Relaxed structures from a DFT study of interstitial Cl at the Cd core of the 30° Shockley partial in CdTe (F-43m)

They can include metastable forms and reference structures, such as a clean host or a free molecule. Learned potentials proposed many of the starting structures, and made any amorphous part.

The defect in the perfect supercell (Cd288ClTe288, charge -1), relaxed in r2SCAN:
577
Lattice="24.0947 -22.7167 0 24.0947 22.7167 0 0 0 18.5481" pbc="T T T"
Te 24.099 -19.881 -0.001
Cd 26.776 -18.933 -0.001
Te 18.74 -16.1 -0.001
Te 26.778 -16.093 -0.001
Cd 21.417 -15.154 -0.001
Cd 29.457 -15.143 -0.001
Te 13.387 -12.307 -0.001
Te 21.416 -12.314 -0.001
Te 29.455 -12.305 -0.001
Cd 16.065 -11.365 -0.001
Cd 24.095 -11.366 -0.001
Cd 32.137 -11.352 -0.001
Te 16.064 -8.526 -0.001
Te 24.079 -8.527 -0.001
Te 32.121 -8.514 -0.001
Cd 10.717 -7.575 -0.001
Cd 18.742 -7.581 -0.001
Cd 26.752 -7.572 -0.001
Cd 34.806 -7.565 -0.001
Te 10.716 -4.737 -0.001
Te 18.737 -4.743 -0.001
Te 26.768 -4.733 -0.001
Te 34.79 -4.725 -0.001
Te 42.844 -4.739 -0.001
Cd 5.37 -3.786 -0.001
Cd 13.392 -3.792 -0.001
Cd 21.413 -3.796 -0.001
Cd 29.45 -3.783 -0.001
Cd 37.473 -3.793 -0.001
Te 13.394 -0.954 -0.001
Te 21.42 -0.957 -0.001
Te 45.516 -0.951 -0.001
Te 5.365 -0.947 -0.001
Te 29.44 -0.942 -0.001
Te 37.472 -0.946 -0.001
Cd 8.04 0.001 -0.001
Cd 16.073 -0.015 -0.001
Cd 24.095 -0.003 -0.001
Cd 32.122 -0.004 -0.001
Cd 40.153 -0.015 -0.001
Te 8.04 2.839 -0.001
Te 16.077 2.821 -0.001
Te 24.096 2.836 -0.001
Te 32.121 2.842 -0.001
Te 40.157 2.831 -0.001
Cd 10.718 3.788 -0.001
Cd 18.748 3.784 -0.001
Cd 26.772 3.785 -0.001
Cd 34.792 3.802 -0.001
Cd 42.833 3.774 -0.001
Te 10.716 6.625 -0.001
Te 18.748 6.62 -0.001
Te 26.775 6.625 -0.001
Te 34.799 6.64 -0.001
Cd 13.396 7.572 -0.001
Cd 21.423 7.569 -0.001
Cd 29.449 7.578 -0.001
Cd 37.482 7.569 -0.001
Te 13.395 10.405 -0.001
Te 21.425 10.406 -0.001
Te 29.453 10.416 -0.001
Cd 16.072 11.358 -0.001
Cd 24.098 11.355 -0.001
Cd 32.13 11.357 -0.001
Te 16.068 14.194 -0.001
Te 24.101 14.194 -0.001
Te 32.136 14.197 -0.001
Cd 18.743 15.136 -0.001
Cd 26.774 15.142 -0.001
Te 26.793 17.981 -0.001
Cd 21.42 18.923 -0.001
Cd 24.096 22.711 -0.001
Cd 22.756 -18.939 2.318
Te 22.758 -16.098 2.317
Te 30.796 -16.091 2.318
Cd 17.403 -15.152 2.317
Cd 25.435 -15.15 2.317
Te 17.402 -12.311 2.317
Te 25.433 -12.311 2.317
Te 33.471 -12.303 2.319
Cd 12.05 -11.362 2.318
Cd 20.08 -11.367 2.318
Cd 28.113 -11.362 2.317
Te 12.052 -8.523 2.318
Te 20.076 -8.527 2.319
Te 28.089 -8.523 2.312
Te 36.151 -8.522 2.293
Cd 14.729 -7.579 2.318
Cd 22.753 -7.58 2.322
Cd 30.764 -7.57 2.306
Cd 38.837 -7.585 2.337
Te 6.704 -4.734 2.319
Te 14.728 -4.74 2.318
Te 22.749 -4.741 2.317
Te 30.783 -4.729 2.314
Te 38.825 -4.741 2.293
Cd 9.379 -3.788 2.318
Cd 17.405 -3.796 2.32
Cd 25.424 -3.789 2.312
Cd 33.473 -3.793 2.337
Cd 41.499 -3.799 2.321
Te 9.378 -0.95 2.317
Te 17.408 -0.958 2.32
Te 41.496 -0.954 2.319
Te 1.348 -0.948 2.316
Te 25.43 -0.949 2.317
Te 33.458 -0.945 2.314
Cd 4.023 0 2.317
Cd 12.055 -0.005 2.317
Cd 20.085 -0.01 2.317
Cd 28.107 0.001 2.319
Cd 36.13 0.019 2.306
Cd 44.171 -0.012 2.32
Te 4.024 2.839 2.317
Te 12.055 2.832 2.316
Te 20.087 2.827 2.314
Te 28.108 2.842 2.318
Te 44.175 2.832 2.318
Te 36.136 2.859 2.312
Cd 6.701 3.788 2.318
Cd 14.736 3.77 2.314
Cd 22.761 3.782 2.319
Cd 30.783 3.795 2.312
Cd 38.82 3.781 2.317
Te 14.739 6.603 2.308
Te 22.762 6.62 2.317
Te 30.786 6.634 2.317
Te 38.82 6.624 2.317
Cd 9.381 7.577 2.32
Cd 17.409 7.574 2.317
Cd 25.437 7.57 2.318
Cd 33.464 7.575 2.322
Te 17.407 10.408 2.32
Te 25.44 10.408 2.317
Te 33.466 10.415 2.32
Cd 12.06 11.359 2.321
Cd 20.082 11.356 2.316
Cd 28.113 11.358 2.319
Te 20.083 14.194 2.32
Te 28.123 14.197 2.314
Cd 22.756 15.139 2.317
Cd 30.797 15.144 2.316
Te 22.781 17.979 2.308
Cd 25.451 18.929 2.314
Te 24.101 -19.879 4.635
Cd 26.777 -18.933 4.635
Te 18.743 -16.094 4.635
Te 26.775 -16.095 4.635
Cd 21.42 -15.151 4.635
Cd 29.453 -15.144 4.635
Te 13.388 -12.308 4.636
Te 21.419 -12.311 4.636
Te 29.449 -12.308 4.635
Cd 16.065 -11.366 4.636
Cd 24.097 -11.364 4.636
Cd 32.133 -11.356 4.641
Te 16.064 -8.526 4.637
Te 24.093 -8.525 4.638
Te 32.086 -8.52 4.62
Cd 10.713 -7.576 4.637
Cd 18.741 -7.581 4.638
Cd 26.774 -7.578 4.642
Cd 34.77 -7.589 4.588
Te 10.715 -4.737 4.637
Te 18.742 -4.742 4.637
Te 26.752 -4.738 4.63
Te 34.805 -4.735 4.645
Te 42.88 -4.74 4.615
Cd 5.362 -3.787 4.636
Cd 13.392 -3.792 4.637
Cd 21.419 -3.793 4.638
Cd 29.427 -3.789 4.621
Cd 37.484 -3.75 4.588
Te 13.392 -0.955 4.636
Te 21.421 -0.954 4.637
Te 5.363 -0.949 4.635
Te 29.445 -0.945 4.632
Te 37.467 -0.909 4.62
Te 45.523 -0.949 4.636
Cd 0.005 -0.003 4.634
Cd 8.039 -0.003 4.635
Cd 16.069 -0.009 4.637
Cd 24.098 -0.004 4.639
Cd 32.12 0.021 4.621
Cd 40.156 -0.008 4.641
Te 8.037 2.834 4.635
Te 16.069 2.827 4.638
Te 24.097 2.836 4.638
Te 40.159 2.84 4.635
Te 32.121 2.859 4.63
Cd 10.715 3.782 4.634
Cd 18.748 3.77 4.632
Cd 26.774 3.785 4.639
Cd 34.806 3.784 4.642
Cd 42.835 3.78 4.635
Te 10.715 6.615 4.636
Te 18.753 6.604 4.625
Te 26.773 6.625 4.638
Te 34.804 6.627 4.638
Cd 13.403 7.544 4.627
Cd 21.422 7.57 4.635
Cd 29.448 7.573 4.638
Cd 37.482 7.567 4.637
Te 13.408 10.371 4.615
Te 21.425 10.406 4.634
Te 29.451 10.413 4.638
Cd 16.067 11.38 4.638
Cd 24.097 11.355 4.635
Cd 32.127 11.358 4.638
Te 24.117 14.193 4.625
Te 32.132 14.197 4.637
Cd 18.72 15.133 4.638
Cd 26.787 15.145 4.631
Te 26.783 17.984 4.637
Cd 21.448 18.925 4.627
Te 16.047 14.208 4.675
Te 36.074 -8.628 6.834
Te 38.898 -4.633 6.834
Te 30.748 -4.738 6.934
Cd 41.552 -3.751 6.921
Cd 33.412 -3.749 6.93
Te 33.455 -0.909 6.934
Cd 17.41 7.544 6.941
Te 17.419 10.371 6.93
Cd 12.033 11.293 6.921
Te 20.121 14.194 6.93
Cd 22.783 15.145 6.941
Cd 22.768 -18.926 6.955
Te 22.763 -16.088 6.955
Te 30.779 -16.109 6.954
Cd 17.404 -15.151 6.954
Cd 25.44 -15.145 6.955
Te 17.404 -12.31 6.955
Te 25.436 -12.307 6.954
Te 33.44 -12.344 6.957
Cd 12.05 -11.363 6.955
Cd 20.082 -11.366 6.955
Cd 28.116 -11.359 6.956
Te 12.051 -8.523 6.955
Te 20.08 -8.526 6.955
Te 28.113 -8.521 6.957
Cd 14.727 -7.579 6.955
Cd 22.758 -7.579 6.956
Cd 30.803 -7.581 6.976
Cd 38.772 -7.539 7.046
Te 6.701 -4.735 6.955
Te 14.728 -4.74 6.955
Te 22.755 -4.74 6.955
Cd 9.377 -3.79 6.955
Cd 17.405 -3.795 6.955
Cd 25.433 -3.791 6.957
Te 9.376 -0.952 6.954
Te 17.407 -0.957 6.955
Te 25.436 -0.95 6.955
Te 1.347 -0.948 6.953
Te 41.523 -0.911 6.957
Cd 4.021 -0.006 6.954
Cd 12.053 -0.007 6.954
Cd 20.084 -0.008 6.956
Cd 28.117 -0.005 6.956
Cd 36.155 -0.012 6.976
Cd 44.195 0.016 6.958
Te 4.017 2.832 6.954
Te 12.052 2.829 6.953
Te 20.084 2.829 6.954
Te 28.112 2.837 6.955
Te 36.144 2.838 6.957
Te 44.186 2.854 6.954
Cd 6.694 3.773 6.955
Cd 14.73 3.777 6.957
Cd 22.759 3.784 6.955
Cd 30.789 3.788 6.957
Cd 38.82 3.78 6.956
Te 14.729 6.609 6.958
Te 22.758 6.622 6.956
Te 30.788 6.629 6.956
Te 38.821 6.624 6.954
Cd 9.363 7.546 6.958
Cd 25.433 7.572 6.956
Cd 33.466 7.571 6.956
Te 25.435 10.411 6.956
Te 33.466 10.412 6.955
Cd 20.077 11.359 6.952
Cd 28.11 11.358 6.955
Te 28.118 14.197 6.954
Cd 30.793 15.143 6.955
Te 22.77 17.985 6.958
Cd 25.441 18.929 6.957
Te 24.103 -19.879 9.273
Cd 26.778 -18.932 9.273
Te 18.742 -16.094 9.273
Te 26.776 -16.093 9.273
Cd 21.419 -15.15 9.273
Cd 29.455 -15.142 9.273
Te 13.388 -12.309 9.273
Te 21.42 -12.31 9.273
Te 29.454 -12.306 9.273
Cd 16.066 -11.366 9.273
Cd 24.098 -11.363 9.273
Cd 32.133 -11.335 9.273
Te 16.065 -8.525 9.273
Te 24.094 -8.524 9.273
Te 32.169 -8.506 9.273
Cd 10.713 -7.577 9.273
Cd 18.743 -7.58 9.273
Cd 26.774 -7.577 9.273
Cd 34.911 -7.54 9.273
Cl 37.484 -6.629 9.275
Te 10.714 -4.738 9.273
Te 18.742 -4.741 9.273
Te 26.768 -4.737 9.273
Te 42.835 -4.738 9.273
Te 34.661 -4.633 9.272
Cd 37.485 -3.9 9.273
Cd 5.363 -3.788 9.273
Cd 13.391 -3.792 9.273
Cd 21.419 -3.793 9.273
Cd 29.454 -3.794 9.273
Te 13.391 -0.955 9.273
Te 21.422 -0.955 9.273
Te 29.453 -0.95 9.273
Te 37.482 -0.992 9.273
Te 5.362 -0.95 9.273
Te 45.526 -0.95 9.273
Cd 0.008 -0.004 9.273
Cd 8.039 -0.005 9.273
Cd 16.069 -0.01 9.273
Cd 24.1 -0.004 9.273
Cd 32.134 -0.003 9.273
Cd 40.137 -0.015 9.273
Te 8.038 2.832 9.273
Te 16.07 2.826 9.273
Te 24.097 2.836 9.273
Te 32.126 2.844 9.273
Te 40.159 2.835 9.273
Cd 10.718 3.779 9.273
Cd 18.746 3.778 9.273
Cd 26.775 3.783 9.273
Cd 34.807 3.784 9.273
Cd 42.833 3.779 9.273
Te 10.717 6.612 9.273
Te 18.743 6.612 9.273
Te 26.773 6.624 9.273
Te 34.804 6.627 9.273
Cd 13.392 7.589 9.273
Cd 21.415 7.573 9.273
Cd 29.448 7.574 9.273
Cd 37.483 7.567 9.273
Te 13.391 10.412 9.273
Te 21.418 10.41 9.273
Te 29.45 10.413 9.273
Cd 16.107 11.295 9.274
Cd 24.091 11.36 9.273
Cd 32.127 11.357 9.273
Te 16.214 14.09 9.274
Te 24.106 14.199 9.273
Te 32.131 14.196 9.273
Cd 18.813 15.124 9.274
Cd 26.778 15.142 9.273
Te 26.784 17.982 9.273
Cd 21.402 18.92 9.273
Cd 38.77 -7.538 11.502
Cd 22.768 -18.926 11.591
Te 22.763 -16.088 11.592
Te 30.779 -16.109 11.593
Cd 17.404 -15.151 11.592
Cd 25.44 -15.145 11.592
Te 17.404 -12.31 11.592
Te 25.436 -12.307 11.592
Te 33.44 -12.344 11.589
Cd 12.05 -11.363 11.591
Cd 20.082 -11.366 11.592
Cd 28.116 -11.359 11.59
Te 12.051 -8.523 11.591
Te 20.08 -8.526 11.591
Te 28.113 -8.521 11.59
Cd 14.727 -7.579 11.591
Cd 22.758 -7.579 11.591
Cd 30.803 -7.581 11.57
Te 6.701 -4.735 11.592
Te 14.728 -4.74 11.591
Te 22.754 -4.74 11.591
Te 30.749 -4.738 11.612
Cd 9.377 -3.79 11.592
Cd 17.405 -3.795 11.591
Cd 25.433 -3.791 11.589
Cd 41.553 -3.751 11.625
Cd 33.412 -3.749 11.615
Te 9.376 -0.952 11.593
Te 17.407 -0.957 11.591
Te 25.436 -0.95 11.591
Te 1.347 -0.948 11.594
Te 33.456 -0.909 11.611
Te 41.523 -0.911 11.589
Cd 4.021 -0.006 11.592
Cd 12.053 -0.007 11.592
Cd 20.084 -0.008 11.591
Cd 28.117 -0.005 11.59
Cd 36.155 -0.012 11.57
Cd 44.195 0.016 11.589
Te 4.017 2.832 11.592
Te 12.052 2.828 11.594
Te 20.084 2.829 11.592
Te 28.112 2.837 11.591
Te 36.144 2.838 11.589
Te 44.186 2.854 11.592
Cd 6.694 3.773 11.591
Cd 14.73 3.776 11.589
Cd 22.759 3.784 11.591
Cd 30.789 3.788 11.589
Cd 38.82 3.78 11.59
Te 14.729 6.609 11.588
Te 22.758 6.622 11.59
Te 30.788 6.629 11.591
Te 38.821 6.623 11.592
Cd 9.363 7.545 11.589
Cd 17.41 7.543 11.605
Cd 25.433 7.572 11.59
Cd 33.466 7.571 11.59
Te 17.419 10.371 11.617
Te 25.435 10.411 11.59
Te 33.466 10.412 11.591
Cd 12.033 11.292 11.625
Cd 20.077 11.359 11.594
Cd 28.11 11.358 11.591
Te 20.121 14.194 11.617
Te 28.119 14.198 11.592
Cd 22.784 15.145 11.605
Cd 30.793 15.143 11.591
Te 22.771 17.985 11.588
Cd 25.441 18.929 11.589
Te 36.072 -8.629 11.712
Te 38.899 -4.631 11.712
Te 24.101 -19.879 13.911
Cd 26.777 -18.933 13.912
Te 18.743 -16.094 13.911
Te 26.775 -16.094 13.912
Cd 21.42 -15.151 13.911
Cd 29.453 -15.144 13.912
Te 13.388 -12.308 13.91
Te 21.419 -12.311 13.911
Te 29.449 -12.308 13.911
Cd 16.065 -11.366 13.91
Cd 24.097 -11.364 13.911
Cd 32.133 -11.356 13.906
Te 16.064 -8.526 13.909
Te 24.093 -8.525 13.909
Te 32.086 -8.52 13.926
Cd 10.713 -7.576 13.91
Cd 18.741 -7.581 13.909
Cd 26.774 -7.578 13.905
Te 10.715 -4.737 13.91
Te 18.742 -4.742 13.909
Te 26.752 -4.738 13.916
Te 34.805 -4.735 13.901
Te 42.88 -4.74 13.931
Cd 5.362 -3.787 13.91
Cd 13.392 -3.792 13.91
Cd 21.419 -3.793 13.909
Cd 29.427 -3.789 13.925
Te 13.392 -0.955 13.911
Te 21.421 -0.954 13.909
Te 5.363 -0.949 13.912
Te 29.445 -0.945 13.914
Te 37.467 -0.909 13.926
Te 45.523 -0.949 13.911
Cd 0.005 -0.003 13.912
Cd 8.039 -0.003 13.912
Cd 16.069 -0.009 13.909
Cd 24.098 -0.004 13.908
Cd 32.12 0.021 13.924
Cd 40.156 -0.009 13.906
Te 8.037 2.834 13.912
Te 16.069 2.827 13.909
Te 24.097 2.836 13.908
Te 40.159 2.84 13.911
Te 32.121 2.859 13.916
Cd 10.715 3.781 13.912
Cd 18.748 3.77 13.915
Cd 26.774 3.785 13.907
Cd 34.806 3.784 13.904
Cd 42.835 3.78 13.911
Te 10.715 6.615 13.911
Te 18.753 6.604 13.922
Te 26.773 6.625 13.908
Te 34.804 6.627 13.908
Cd 13.403 7.543 13.92
Cd 21.422 7.57 13.912
Cd 29.448 7.573 13.908
Cd 37.482 7.567 13.91
Te 13.408 10.37 13.931
Te 21.425 10.406 13.913
Te 29.451 10.413 13.909
Cd 16.068 11.38 13.908
Cd 24.097 11.355 13.912
Cd 32.127 11.358 13.908
Te 16.047 14.208 13.872
Te 24.118 14.193 13.922
Te 32.132 14.198 13.91
Cd 18.72 15.133 13.908
Cd 26.787 15.145 13.915
Te 26.783 17.984 13.909
Cd 21.449 18.925 13.92
Cd 34.77 -7.589 13.959
Cd 37.484 -3.75 13.959
Cd 22.756 -18.939 16.229
Te 22.758 -16.098 16.23
Te 30.796 -16.091 16.229
Cd 17.403 -15.152 16.23
Cd 25.435 -15.15 16.23
Te 17.402 -12.311 16.229
Te 25.433 -12.311 16.23
Te 33.471 -12.303 16.227
Cd 12.05 -11.362 16.228
Cd 20.08 -11.367 16.229
Cd 28.113 -11.362 16.229
Te 12.052 -8.523 16.228
Te 20.076 -8.527 16.228
Te 28.089 -8.523 16.235
Cd 14.729 -7.579 16.228
Cd 22.753 -7.58 16.224
Cd 30.764 -7.57 16.241
Cd 38.837 -7.586 16.21
Te 6.704 -4.734 16.227
Te 14.728 -4.74 16.228
Te 22.749 -4.741 16.23
Te 30.783 -4.729 16.232
Cd 9.379 -3.788 16.229
Cd 17.405 -3.796 16.227
Cd 25.424 -3.789 16.234
Cd 33.473 -3.793 16.209
Cd 41.499 -3.799 16.225
Te 9.378 -0.95 16.23
Te 17.408 -0.958 16.227
Te 41.496 -0.954 16.227
Te 1.349 -0.948 16.231
Te 25.43 -0.949 16.229
Te 33.458 -0.945 16.232
Cd 4.023 0 16.23
Cd 12.055 -0.005 16.23
Cd 20.085 -0.01 16.229
Cd 28.108 0.001 16.227
Cd 36.13 0.019 16.24
Cd 44.171 -0.012 16.227
Te 4.024 2.839 16.23
Te 12.055 2.832 16.23
Te 20.087 2.827 16.232
Te 28.108 2.842 16.228
Te 44.175 2.832 16.229
Te 36.135 2.859 16.234
Cd 6.701 3.788 16.229
Cd 14.736 3.77 16.232
Cd 22.761 3.782 16.227
Cd 30.783 3.795 16.234
Cd 38.82 3.781 16.229
Te 14.739 6.603 16.239
Te 22.762 6.62 16.229
Te 30.786 6.634 16.229
Te 38.82 6.624 16.23
Cd 9.381 7.577 16.227
Cd 17.409 7.574 16.229
Cd 25.437 7.57 16.228
Cd 33.464 7.575 16.224
Te 17.407 10.408 16.226
Te 25.44 10.408 16.23
Te 33.466 10.415 16.227
Cd 12.06 11.359 16.225
Cd 20.082 11.356 16.23
Cd 28.113 11.358 16.228
Te 20.083 14.194 16.226
Te 28.123 14.197 16.233
Cd 22.756 15.139 16.229
Cd 30.797 15.144 16.23
Te 22.781 17.979 16.239
Cd 25.451 18.929 16.233
Te 36.151 -8.522 16.253
Te 38.825 -4.741 16.253
